Relaxed structures from a DFT study of interstitial Pd inside the layer in free-standing monolayer 2H-WSe2

They can include metastable forms and reference structures, such as a clean host or a free molecule. Learned potentials proposed many of the starting structures, and made any amorphous part.

A slab (PdSe72W36, charge -1, net moment 1 μB), relaxed in r2SCAN+rVV10:
109
Lattice="19.7951 0 0 -9.8975 17.143 0 0 0 19" pbc="T T F"
Pd -9.894 17.135 7.143
Se 0.004 2.048 8.431
Se -8.114 16.115 8.432
Se 8.123 16.113 8.434
Se 3.324 1.913 8.483
Se 6.618 1.904 8.516
Se 9.904 1.903 8.529
Se 13.19 1.902 8.519
Se 16.485 1.911 8.488
Se -1.658 4.795 8.5
Se 1.67 4.795 8.5
Se 4.962 4.772 8.516
Se 8.257 4.762 8.526
Se 11.551 4.762 8.527
Se 14.845 4.77 8.518
Se -3.296 7.627 8.525
Se 0.006 7.631 8.524
Se 3.307 7.627 8.524
Se 6.604 7.618 8.529
Se 9.903 7.615 8.527
Se 13.203 7.617 8.529
Se -4.936 10.468 8.525
Se -1.641 10.475 8.529
Se 1.654 10.476 8.53
Se 4.947 10.468 8.527
Se 8.248 10.464 8.52
Se 11.559 10.464 8.519
Se -6.569 13.301 8.502
Se -3.282 13.325 8.525
Se 0.006 13.329 8.53
Se 3.294 13.325 8.527
Se 6.579 13.301 8.504
Se 9.902 13.314 8.488
Se -4.905 16.182 8.5
Se -1.633 16.185 8.524
Se 1.647 16.185 8.526
Se 4.916 16.182 8.505
W -9.893 17.14 10.043
W 3.335 0.004 10.141
W 16.475 0.002 10.145
W -1.662 2.877 10.142
W 1.674 2.875 10.139
W -8.233 14.259 10.143
W 8.243 14.257 10.145
W 4.96 2.859 10.167
W 8.254 2.857 10.187
W 11.553 2.858 10.189
W 14.846 2.858 10.17
W -3.297 5.72 10.181
W 0.006 5.715 10.171
W 3.309 5.72 10.18
W 6.607 5.711 10.187
W 9.904 5.713 10.191
W 13.201 5.712 10.188
W -4.941 8.571 10.192
W -1.647 8.572 10.19
W 1.658 8.573 10.191
W 4.953 8.57 10.193
W 8.255 8.569 10.189
W 11.552 8.568 10.189
W -6.587 11.42 10.182
W -3.292 11.422 10.191
W 0.005 11.426 10.195
W 3.304 11.423 10.193
W 6.598 11.42 10.185
W 9.904 11.421 10.17
W -4.941 14.283 10.172
W -1.64 14.285 10.191
W 1.651 14.284 10.193
W 4.952 14.283 10.176
W -3.284 17.14 10.181
W 0.006 17.139 10.192
W 3.296 17.14 10.184
Se 0.006 1.871 11.742
Se -8.269 16.207 11.743
Se 8.283 16.205 11.746
Se 3.3 1.9 11.813
Se 6.599 1.904 11.841
Se 13.207 1.904 11.844
Se 16.509 1.901 11.816
Se -1.642 4.753 11.831
Se 1.655 4.751 11.829
Se 4.953 4.755 11.841
Se 14.854 4.755 11.843
Se 0.005 7.611 11.846
Se 8.258 10.478 11.845
Se 11.55 10.479 11.844
Se -6.598 13.336 11.832
Se -3.298 13.334 11.846
Se 3.309 13.333 11.849
Se 6.609 13.336 11.836
Se 9.904 13.339 11.817
Se -4.949 16.192 11.831
Se 4.961 16.192 11.835
Se 9.903 1.905 11.852
Se 8.253 4.759 11.853
Se 11.554 4.76 11.853
Se -3.293 7.615 11.854
Se 3.304 7.614 11.853
Se 6.606 7.616 11.852
Se 9.903 7.618 11.854
Se 13.202 7.616 11.852
Se -4.944 10.476 11.854
Se -1.645 10.473 11.857
Se 1.655 10.473 11.857
Se 4.955 10.474 11.856
Se 0.004 13.332 11.857
Se -1.646 16.19 11.853
Se 1.656 16.189 11.855

A slab (PdSe72W36, charge -1, net moment 1 μB), relaxed in r2SCAN+rVV10:
109
Lattice="19.7951 0 0 -9.8975 17.143 0 0 0 19" pbc="T T F"
Se 7.687 15.878 7.416
Se 6.456 13.168 7.925
Se 9.938 13.296 7.949
Se 4.733 16.131 7.919
Se 13.169 1.914 8.015
Se 16.539 1.93 7.988
Se 14.854 4.782 8.031
Se -1.631 4.897 8.032
Se 13.196 7.612 8.043
Se 4.905 10.423 8.042
Se 8.236 10.425 8.012
Se -4.923 10.468 8.048
Se 11.57 10.453 8.023
Se -6.51 13.303 8.045
Se 3.214 13.278 8.011
Se 1.589 16.175 8.047
Se 9.868 1.903 8.089
Se 0.007 2.091 8.123
Se 8.221 4.741 8.11
Se 11.533 4.757 8.058
Se 1.667 4.941 8.057
Se 3.304 7.643 8.111
Se 6.581 7.583 8.088
Se 9.889 7.594 8.054
Se -3.3 7.658 8.054
Se -0.001 7.685 8.094
Se -1.638 10.486 8.068
Se 1.63 10.471 8.074
Se -3.253 13.303 8.091
Se -0.016 13.321 8.072
Se -8.074 16.148 8.08
Se -4.778 16.124 8.058
Se -1.621 16.181 8.11
Se 6.558 1.895 8.157
Se 4.92 4.73 8.154
Se 3.192 1.848 8.305
Pd 9.325 16.685 8.922
W 8.138 14.197 9.46
W 6.5 17.002 9.459
W 9.889 11.418 9.645
W 4.883 14.243 9.613
W 14.85 2.843 9.652
W 11.547 2.852 9.719
W -1.683 3.059 9.718
W 9.897 5.707 9.737
W 13.199 5.709 9.706
W -3.298 5.762 9.713
W -1.665 8.61 9.745
W 8.246 8.556 9.716
W 11.545 8.562 9.703
W 14.838 8.576 9.716
W -6.57 11.409 9.704
W -3.28 11.401 9.742
W 0 11.431 9.749
W 3.285 11.416 9.721
W 6.564 11.377 9.673
W -8.185 14.188 9.692
W 1.635 14.272 9.721
W 3.253 17.136 9.674
W 8.243 2.844 9.783
W 4.937 2.853 9.848
W 6.587 5.708 9.783
W 0.001 5.814 9.777
W 3.298 5.782 9.812
W 1.648 8.609 9.769
W 4.956 8.582 9.756
W -4.871 14.251 9.771
W -1.621 14.265 9.767
W -3.237 17.106 9.81
W 0.017 17.14 9.757
W 1.295 0.754 9.914
W 1.605 3.273 9.863
W -6.274 16.898 9.858
Se 8.228 16.173 11.052
Se 16.53 1.781 11.209
Se 9.806 13.368 11.232
Se 13.232 1.896 11.348
Se 14.854 4.729 11.347
Se 8.258 10.489 11.343
Se 11.524 10.486 11.343
Se 6.591 13.34 11.253
Se 4.956 16.163 11.26
Se 9.93 1.908 11.42
Se 8.265 4.766 11.428
Se 11.564 4.757 11.384
Se -1.691 4.873 11.437
Se -3.328 7.643 11.394
Se 6.618 7.635 11.419
Se 9.905 7.625 11.383
Se 13.187 7.611 11.373
Se -0.027 7.707 11.435
Se -4.957 10.458 11.392
Se -1.646 10.485 11.424
Se 1.656 10.509 11.422
Se 4.956 10.5 11.396
Se -6.574 13.269 11.393
Se -3.252 13.272 11.43
Se 0.029 13.325 11.423
Se 3.312 13.335 11.361
Se 1.681 16.179 11.392
Se 3.232 1.871 11.466
Se 6.616 1.896 11.478
Se -0.057 2.156 11.499
Se 4.952 4.78 11.479
Se 3.32 7.699 11.45
Se -8.08 16.039 11.505
Se -1.569 16.165 11.45
Se 1.65 5.013 11.584
Se -4.737 16.071 11.577

A slab (PdSe72W36, charge -1, net moment 3 μB), relaxed in r2SCAN+rVV10:
109
Lattice="19.7951 0 0 -9.8975 17.143 0 0 0 19" pbc="T T F"
Se 7.715 15.883 7.422
Se 6.461 13.179 7.909
Se 4.747 16.148 7.91
Se 13.159 1.92 7.997
Se 16.515 1.953 7.958
Se 11.524 4.763 8.042
Se 14.845 4.789 8.012
Se -1.627 4.879 8.017
Se 1.665 4.952 8.038
Se 9.887 7.597 8.041
Se 13.192 7.616 8.025
Se -3.296 7.652 8.033
Se 4.913 10.432 8.025
Se 8.243 10.434 7.997
Se -4.919 10.462 8.033
Se -1.632 10.486 8.047
Se 1.638 10.479 8.049
Se 11.571 10.459 8.012
Se -6.485 13.294 8.018
Se -0.004 13.321 8.049
Se 3.223 13.289 7.99
Se 9.949 13.323 7.957
Se -4.776 16.108 8.039
Se 1.595 16.181 8.025
Se 9.863 1.908 8.073
Se 0.025 2.062 8.116
Se 4.91 4.73 8.15
Se 8.211 4.74 8.098
Se 6.584 7.586 8.073
Se 0.004 7.687 8.077
Se 3.309 7.654 8.091
Se -3.239 13.302 8.077
Se -8.095 16.133 8.114
Se -1.614 16.181 8.091
Se 6.552 1.886 8.15
Se 3.189 1.841 8.298
Pd 9.295 16.788 8.944
W 8.12 14.246 9.447
W 6.503 17.049 9.447
W 14.839 2.852 9.635
W 9.89 11.423 9.635
W 4.891 14.252 9.596
W 9.922 -0.001 9.738
W 13.15 0 9.656
W 11.543 2.858 9.703
W -1.697 3.032 9.699
W 9.889 5.709 9.723
W 13.192 5.715 9.689
W -3.3 5.755 9.691
W -1.662 8.61 9.723
W 1.657 8.623 9.748
W 4.961 8.592 9.738
W 8.247 8.566 9.702
W 11.546 8.566 9.689
W 14.842 8.569 9.697
W -6.564 11.406 9.691
W -3.272 11.398 9.723
W 0.009 11.433 9.727
W 3.289 11.427 9.7
W 6.575 11.386 9.656
W -8.123 14.158 9.699
W -1.601 14.266 9.748
W 1.644 14.277 9.7
W 4.935 2.849 9.843
W 8.24 2.842 9.77
W 6.581 5.714 9.77
W 0.005 5.814 9.761
W 3.279 5.801 9.795
W -4.86 14.239 9.761
W -3.234 17.081 9.795
W 1.353 0.78 9.926
W 1.613 3.299 9.858
W -6.234 16.891 9.859
Se 8.237 16.183 11.045
Se 16.508 1.804 11.212
Se 6.592 13.348 11.237
Se 9.817 13.391 11.213
Se 4.96 16.176 11.237
Se 13.224 1.902 11.332
Se 14.848 4.737 11.33
Se 8.259 10.499 11.331
Se 11.527 10.489 11.33
Se 3.319 13.344 11.341
Se 9.928 1.909 11.404
Se 8.256 4.766 11.414
Se 11.558 4.761 11.368
Se -1.691 4.859 11.409
Se -3.322 7.635 11.373
Se 6.618 7.642 11.404
Se 9.903 7.627 11.368
Se 13.187 7.613 11.358
Se -0.022 7.713 11.412
Se 3.322 7.714 11.432
Se -4.946 10.448 11.373
Se -1.637 10.483 11.403
Se 1.663 10.517 11.403
Se 4.96 10.51 11.374
Se -6.535 13.249 11.408
Se -3.229 13.266 11.412
Se 0.043 13.324 11.403
Se -1.555 16.162 11.433
Se 1.686 16.182 11.374
Se 3.224 1.862 11.471
Se 6.616 1.884 11.464
Se -0.044 2.161 11.49
Se 4.94 4.787 11.464
Se -8.047 16.025 11.491
Se 1.645 5.035 11.577
Se -4.714 16.049 11.578

A slab (PdSe72W36, charge -1, net moment 1 μB), relaxed in HSE06:
109
Lattice="19.7233 0 0 -9.8616 17.0809 0 0 0 19" pbc="T T F"
Se 13.167 1.88 7.648
Se 14.8 4.734 7.628
Se -1.657 4.991 7.557
Se 13.132 7.59 7.634
Se -3.312 7.681 7.612
Se 0.022 7.687 7.637
Se -4.939 10.471 7.636
Se -1.643 10.484 7.631
Se 1.646 10.463 7.64
Se -0.013 13.296 7.649
Se 4.784 16.028 7.577
Se 16.554 1.811 7.735
Se 6.539 1.881 7.743
Se 9.846 1.895 7.67
Se 0.014 2.2 7.709
Se 4.916 4.707 7.728
Se 8.199 4.722 7.688
Se 11.497 4.729 7.651
Se 1.673 4.862 7.668
Se 3.313 7.622 7.671
Se 6.575 7.57 7.677
Se 9.851 7.575 7.66
Se 4.938 10.433 7.663
Se 8.219 10.426 7.693
Se 11.498 10.437 7.687
Se 3.257 13.246 7.654
Se -3.293 13.297 7.695
Se 6.563 13.252 7.698
Se 8.147 16.036 7.72
Se -4.905 16.097 7.747
Se -1.658 16.133 7.693
Se 1.602 16.12 7.657
Se -6.581 13.314 7.77
Se 9.904 13.281 7.766
Se 3.235 1.812 7.915
Se -8.325 16.197 8.206
W 11.519 2.83 9.312
W 14.823 2.831 9.289
W -1.639 3.274 9.309
W 9.862 5.68 9.323
W 13.159 5.684 9.291
W -3.315 5.801 9.278
W 0 5.834 9.323
W 8.217 8.515 9.335
W 11.502 8.515 9.317
W -4.948 8.572 9.287
W -1.65 8.601 9.29
W 1.657 8.597 9.316
W 4.945 8.556 9.335
W -6.543 11.352 9.346
W -3.28 11.378 9.319
W 0.002 11.404 9.309
W 3.277 11.369 9.322
W 6.551 11.361 9.349
W -1.624 14.223 9.344
W 1.627 14.216 9.319
W 4.86 14.196 9.336
W 6.307 16.817 9.336
W 3.254 17.048 9.314
W -0.001 17.079 9.334
W 18.516 0.76 9.372
W 4.936 2.843 9.429
W 8.225 2.834 9.36
W 6.57 5.688 9.356
W 3.29 5.763 9.365
W 9.855 11.354 9.374
W 8.203 14.116 9.403
W -4.872 14.214 9.425
W -3.254 17.048 9.407
W 1.642 3.132 9.454
W 11.527 14.084 9.538
W -6.348 16.906 9.59
Pd 1.174 0.66 10.282
Se 16.537 1.826 10.878
Se 14.808 4.74 10.94
Se 9.892 1.896 10.997
Se 13.184 1.893 10.959
Se 8.232 4.743 11.003
Se 11.526 4.735 10.963
Se 4.932 4.778 11.041
Se -1.7 5.029 11.036
Se 6.578 7.589 11.004
Se 9.87 7.568 10.987
Se 13.158 7.574 10.957
Se -3.315 7.672 10.951
Se -0.006 7.711 10.977
Se 3.299 7.665 11.003
Se -4.909 10.412 10.989
Se 4.916 10.432 11.006
Se 8.199 10.392 11.01
Se 11.52 10.386 11
Se -1.634 10.456 10.975
Se 1.633 10.464 10.988
Se -3.22 13.227 11.025
Se 3.241 13.243 10.995
Se 6.507 13.235 11.027
Se 0.011 13.274 10.995
Se 8.111 16.045 11.037
Se -1.582 16.109 11.025
Se 1.621 16.116 10.984
Se 3.299 1.917 11.133
Se 6.609 1.895 11.058
Se 1.642 4.986 11.085
Se -6.476 13.144 11.09
Se 9.819 13.18 11.103
Se 4.767 16.038 11.078
Se -0.133 2.394 11.197
Se -4.717 16.025 11.194
Se -7.882 15.755 11.443

A slab (PdSe72W36, charge -1, net moment 1 μB), relaxed in HSE06:
109
Lattice="19.7233 0 0 -9.8616 17.0809 0 0 0 19" pbc="T T F"
Se 7.713 16.04 7.557
Se 6.364 13.164 7.806
Se -7.734 16.011 7.802
Se 16.356 1.998 7.897
Se 1.635 4.945 7.922
Se 8.188 10.421 7.942
Se -6.376 13.177 7.915
Se 9.862 13.277 7.867
Se 4.75 16.128 7.91
Se 9.832 1.91 8.042
Se 13.086 1.922 7.999
Se -0.032 2.046 7.962
Se 4.899 4.727 8.041
Se 8.189 4.743 8.036
Se -1.663 4.839 7.973
Se 11.471 4.76 8.012
Se 14.752 4.795 7.989
Se -3.295 7.619 7.993
Se 3.275 7.63 8.015
Se 6.547 7.577 8.002
Se 9.843 7.591 7.996
Se 13.135 7.601 7.995
Se -0.024 7.664 8.005
Se -4.883 10.403 7.997
Se -1.627 10.446 8.011
Se 1.618 10.446 8.004
Se 4.87 10.407 7.975
Se 11.523 10.431 7.958
Se -3.191 13.242 8.022
Se 0 13.279 8.024
Se 3.193 13.267 7.974
Se -4.667 16.05 7.964
Se -1.57 16.127 8.049
Se 1.6 16.137 8.01
Se 3.165 1.858 8.122
Se 6.552 1.897 8.059
Pd 9.836 15.746 8.719
W 7.943 14.136 9.411
W 16.284 0.066 9.462
W -7.982 14.104 9.547
W 1.252 0.678 9.628
W 14.757 2.88 9.625
W 17.975 2.93 9.596
W -3.308 5.738 9.65
W 8.193 8.552 9.64
W 11.492 8.558 9.643
W -6.526 11.361 9.635
W 6.52 11.386 9.593
W 9.846 11.396 9.571
W 4.873 14.204 9.575
W 9.887 0.01 9.712
W 13.092 0.001 9.654
W 4.892 2.84 9.71
W 8.194 2.853 9.708
W 11.475 2.873 9.682
W 1.539 3.222 9.664
W 6.543 5.701 9.687
W 9.84 5.711 9.676
W 13.117 5.718 9.664
W -0.008 5.785 9.663
W 3.266 5.75 9.686
W 14.788 8.532 9.665
W -1.664 8.569 9.677
W 1.626 8.575 9.68
W 4.919 8.554 9.666
W -3.255 11.358 9.683
W 0.003 11.388 9.69
W 3.258 11.387 9.656
W -4.821 14.175 9.676
W -1.599 14.22 9.71
W 1.622 14.243 9.68
W -6.217 16.874 9.692
W -3.191 17.062 9.721
Se 8.317 16.203 10.794
Se 9.803 13.384 11.085
Se 16.401 1.874 11.233
Se 4.949 16.134 11.229
Se 3.143 1.851 11.265
Se 13.142 1.916 11.312
Se -0.057 2.018 11.279
Se -1.677 4.782 11.301
Se 8.199 4.771 11.349
Se 11.486 4.773 11.339
Se 14.772 4.761 11.306
Se -3.306 7.599 11.336
Se -0.029 7.649 11.345
Se 3.287 7.645 11.343
Se 6.569 7.617 11.329
Se 9.842 7.63 11.312
Se 13.12 7.613 11.322
Se -4.927 10.412 11.328
Se 4.928 10.461 11.306
Se 8.211 10.488 11.256
Se 11.47 10.481 11.272
Se -6.498 13.213 11.332
Se 3.289 13.295 11.305
Se 6.52 13.291 11.253
Se -7.974 15.98 11.291
Se 6.551 1.908 11.372
Se 9.859 1.924 11.365
Se 4.897 4.749 11.351
Se 1.616 4.935 11.423
Se -1.634 10.435 11.359
Se 1.649 10.455 11.35
Se -3.226 13.229 11.363
Se 0.028 13.273 11.368
Se -4.722 16.031 11.443
Se -1.564 16.119 11.388
Se 1.666 16.133 11.363

A slab (PdSe72W36, charge -1, net moment 3 μB), relaxed in HSE06:
109
Lattice="19.7233 0 0 -9.8616 17.0809 0 0 0 19" pbc="T T F"
Se 7.666 15.813 7.428
Se 6.427 13.124 7.91
Se 4.718 16.084 7.91
Se 13.104 1.912 8.001
Se 16.449 1.949 7.959
Se 11.475 4.743 8.047
Se 14.784 4.774 8.016
Se -1.626 4.87 8.021
Se 1.655 4.945 8.049
Se -3.288 7.626 8.037
Se 9.846 7.565 8.047
Se 13.14 7.586 8.03
Se -4.901 10.42 8.037
Se 4.891 10.392 8.031
Se 8.208 10.392 8.001
Se 11.526 10.416 8.016
Se -6.457 13.237 8.021
Se 3.205 13.237 7.993
Se 9.913 13.269 7.959
Se -4.751 16.041 8.049
Se 1.584 16.12 8.03
Se 9.821 1.898 8.08
Se 0.031 2.074 8.127
Se 8.174 4.719 8.105
Se 3.293 7.631 8.096
Se 6.555 7.555 8.08
Se 0 7.663 8.08
Se -1.628 10.447 8.052
Se 1.629 10.44 8.055
Se -3.225 13.249 8.08
Se -0.006 13.271 8.055
Se -8.048 16.07 8.127
Se -1.606 16.117 8.096
Se 6.524 1.873 8.16
Se 4.884 4.713 8.16
Se 3.166 1.828 8.309
Pd 9.262 16.732 8.913
W 8.082 14.191 9.438
W 6.47 16.984 9.438
W 14.778 2.842 9.634
W 9.851 11.376 9.634
W 4.867 14.197 9.594
W 13.099 -0.002 9.656
W 11.496 2.845 9.705
W -1.697 3.031 9.698
W -3.296 5.737 9.692
W 9.847 5.685 9.726
W 13.138 5.692 9.69
W 8.212 8.532 9.705
W 11.499 8.531 9.69
W 14.784 8.535 9.698
W -1.66 8.579 9.725
W 4.939 8.561 9.741
W 6.548 11.344 9.656
W -6.54 11.357 9.692
W -3.261 11.353 9.725
W 0.006 11.39 9.73
W 3.275 11.385 9.702
W -8.085 14.096 9.698
W 1.636 14.223 9.702
W 0.022 17.077 9.741
W 4.912 2.835 9.847
W 8.205 2.828 9.775
W 6.552 5.691 9.775
W -0.005 5.801 9.761
W 3.26 5.791 9.799
W 1.648 8.593 9.751
W -4.84 14.176 9.762
W -1.595 14.211 9.751
W -3.216 17.008 9.799
W 1.342 0.774 9.93
W 1.61 3.288 9.86
W -6.208 16.83 9.86
Se 8.207 16.125 11.018
Se 16.442 1.791 11.201
Se 6.565 13.301 11.229
Se 9.772 13.343 11.201
Se 4.94 16.116 11.229
Se 13.172 1.893 11.328
Se 14.789 4.719 11.326
Se 11.481 10.447 11.326
Se 8.226 10.46 11.328
Se 3.305 13.295 11.34
Se 9.888 1.899 11.403
Se 8.22 4.745 11.415
Se 11.511 4.741 11.367
Se -1.692 4.847 11.408
Se -3.314 7.609 11.371
Se 6.589 7.613 11.403
Se 9.862 7.597 11.367
Se 13.135 7.583 11.356
Se -0.027 7.689 11.412
Se 3.306 7.692 11.435
Se -4.929 10.406 11.371
Se -1.634 10.443 11.402
Se 1.654 10.48 11.402
Se 4.94 10.473 11.373
Se -6.511 13.191 11.407
Se -3.216 13.212 11.412
Se 0.042 13.273 11.402
Se -1.547 16.097 11.435
Se 1.679 16.122 11.373
Se 3.199 1.847 11.468
Se 6.588 1.87 11.463
Se -0.049 2.166 11.481
Se 4.914 4.77 11.463
Se -8.01 15.955 11.481
Se 1.631 5.027 11.572
Se -4.692 15.979 11.572

A slab (PdSe72W36, charge -2, net moment 2 μB), relaxed in r2SCAN+rVV10:
109
Lattice="19.7951 0 0 -9.8975 17.143 0 0 0 19" pbc="T T F"
Se 8.115 16.112 7.512
Se 13.197 1.902 7.634
Se 14.853 4.747 7.627
Se 11.533 4.754 7.623
Se -3.286 7.627 7.604
Se 9.884 7.611 7.624
Se 13.191 7.616 7.604
Se -4.935 10.483 7.605
Se -1.637 10.483 7.62
Se 1.653 10.469 7.634
Se 4.941 10.463 7.635
Se 8.246 10.477 7.635
Se 11.538 10.49 7.629
Se -0.004 13.339 7.634
Se 3.29 13.327 7.624
Se 6.585 13.308 7.644
Se 1.634 16.189 7.634
Se 4.92 16.19 7.642
Se 9.876 1.901 7.656
Se 16.544 1.911 7.709
Se 8.218 4.744 7.672
Se -1.62 4.756 7.723
Se 0.016 7.608 7.669
Se 3.299 7.597 7.69
Se 6.586 7.602 7.657
Se -6.588 13.362 7.725
Se -3.301 13.352 7.669
Se 9.93 13.371 7.711
Se -1.669 16.2 7.69
Se 6.553 1.894 7.751
Se 1.657 4.747 7.776
Se 4.918 4.727 7.751
Se -4.959 16.203 7.776
Se 0.044 1.928 7.95
Se 3.226 1.861 8.024
Se -8.212 16.217 7.958
W 11.546 2.856 9.298
W 14.831 2.85 9.311
W 9.894 5.712 9.298
W 13.192 5.713 9.274
W -3.324 5.759 9.293
W -4.944 8.573 9.262
W -1.654 8.59 9.292
W 1.65 8.596 9.328
W 4.954 8.586 9.323
W 8.247 8.57 9.299
W 11.544 8.567 9.275
W -6.571 11.384 9.294
W -3.285 11.415 9.292
W 0.007 11.432 9.294
W 3.295 11.43 9.298
W 6.584 11.406 9.303
W 9.884 11.418 9.313
W -1.627 14.273 9.328
W 1.649 14.281 9.297
W 4.924 14.272 9.295
W 8.193 14.3 9.321
W 9.588 16.975 9.29
W 0.015 17.139 9.322
W 3.273 17.141 9.301
W 6.582 17.086 9.319
W 8.259 2.85 9.353
W 6.599 5.726 9.353
W 0.017 5.769 9.401
W 3.29 5.751 9.415
W -4.892 14.272 9.402
W -3.271 17.116 9.415
W -1.687 2.92 9.455
W 4.991 2.88 9.474
W 11.583 14.219 9.458
W 1.646 3.069 9.65
W -6.417 17.032 9.651
Se 13.199 7.619 10.928
Pd 1.284 0.739 10.99
Se 9.93 1.903 10.987
Se 13.183 1.903 10.968
Se 16.43 1.873 11.008
Se 8.273 4.775 10.994
Se 11.554 4.769 10.951
Se 14.827 4.774 10.952
Se -1.73 4.897 11.025
Se 6.614 7.647 10.988
Se 9.908 7.621 10.952
Se -3.319 7.654 10.951
Se -0.021 7.703 11.004
Se 3.311 7.695 11.017
Se -4.927 10.44 10.951
Se -1.641 10.48 10.958
Se 1.65 10.503 10.974
Se 4.94 10.49 10.977
Se 8.24 10.464 10.97
Se 11.549 10.452 10.953
Se -6.519 13.194 11.027
Se -3.236 13.272 11.005
Se 0.024 13.32 10.974
Se 3.292 13.329 10.964
Se 6.562 13.308 10.968
Se 9.838 13.292 11.011
Se -1.577 16.162 11.017
Se 1.658 16.176 10.976
Se 4.908 16.172 10.967
Se 6.677 1.902 11.079
Se 4.987 4.83 11.079
Se 8.135 16.125 11.086
Se 3.449 1.991 11.244
Se 1.654 4.988 11.194
Se -4.749 16.08 11.195
Se -0.2 2.455 11.483
Se -7.869 15.74 11.488

A slab (PdSe72W36, charge -2), relaxed in r2SCAN+rVV10:
109
Lattice="19.7951 0 0 -9.8975 17.143 0 0 0 19" pbc="T T F"
Se 0.022 1.886 6.949
Se 6.593 1.906 6.939
Se 9.899 1.897 6.938
Se 13.194 1.896 6.936
Se 16.501 1.908 6.942
Se -1.654 4.756 6.937
Se 4.95 4.756 6.937
Se 8.245 4.757 6.938
Se 11.546 4.763 6.928
Se 14.846 4.758 6.936
Se -3.297 7.621 6.936
Se 6.595 7.621 6.938
Se 9.9 7.613 6.928
Se 13.192 7.614 6.929
Se -4.944 10.475 6.935
Se -1.649 10.475 6.945
Se 1.649 10.48 6.94
Se 4.946 10.475 6.945
Se 8.241 10.475 6.935
Se 11.546 10.473 6.936
Se -6.607 13.33 6.941
Se 0.004 13.328 6.941
Se 3.295 13.329 6.942
Se 9.907 13.332 6.945
Se -8.25 16.218 6.942
Se 1.649 16.185 6.945
Se 3.276 1.888 6.955
Se 1.648 4.739 6.962
Se 0.006 7.606 6.951
Se 3.292 7.605 6.95
Se -3.306 13.342 6.951
Se 6.605 13.342 6.95
Se -4.968 16.195 6.961
Se -1.664 16.189 6.95
Se 4.961 16.189 6.951
Se 8.264 16.196 6.96
W 0.02 0.004 8.647
W 3.274 0.001 8.647
W 6.585 0.01 8.614
W 16.508 0.009 8.614
W 1.645 2.831 8.647
W -1.632 2.853 8.593
W 4.938 2.853 8.593
W 8.253 2.852 8.6
W 11.549 2.863 8.6
W 14.835 2.854 8.6
W -0.01 5.694 8.613
W 3.305 5.695 8.613
W 6.599 5.717 8.6
W 9.899 5.713 8.598
W 13.192 5.712 8.597
W 16.49 5.718 8.6
W -1.648 8.568 8.606
W 1.651 8.582 8.611
W 4.944 8.568 8.606
W 8.255 8.569 8.6
W 11.545 8.564 8.597
W 14.84 8.568 8.6
W -3.299 11.428 8.606
W 0.002 11.428 8.611
W 3.295 11.427 8.611
W 6.597 11.428 8.607
W 9.892 11.413 8.6
W 13.199 11.415 8.6
W -8.243 14.312 8.595
W -4.968 14.283 8.614
W -1.64 14.281 8.612
W 1.649 14.279 8.611
W 4.942 14.281 8.612
W 8.263 14.286 8.615
W -0.003 17.136 8.607
W 3.299 17.138 8.607
Se 6.593 1.916 10.272
Se 9.899 1.903 10.268
Se 13.195 1.902 10.27
Se 16.501 1.918 10.269
Se -1.663 4.753 10.274
Se 1.648 4.76 10.291
Se 4.958 4.751 10.274
Se 8.249 4.759 10.26
Se 11.546 4.768 10.27
Se 14.842 4.76 10.26
Se -3.302 7.618 10.268
Se 0 7.609 10.269
Se 3.298 7.609 10.271
Se 6.6 7.618 10.268
Se 9.903 7.611 10.269
Se 13.189 7.612 10.268
Se -4.949 10.472 10.27
Se -1.653 10.472 10.27
Se 1.649 10.481 10.284
Se 4.95 10.472 10.271
Se 8.247 10.473 10.271
Se 11.546 10.469 10.261
Se -6.613 13.323 10.273
Se -3.306 13.335 10.27
Se 0.005 13.327 10.284
Se 3.294 13.328 10.283
Se 6.604 13.334 10.272
Se 9.914 13.326 10.269
Se -4.95 16.185 10.293
Se -1.658 16.192 10.271
Se 1.649 16.189 10.272
Se 4.955 16.193 10.271
Se 8.247 16.187 10.294
Se 0.021 1.888 10.362
Se 3.276 1.888 10.359
Se -8.25 16.217 10.368
Pd 1.645 0.938 12.072
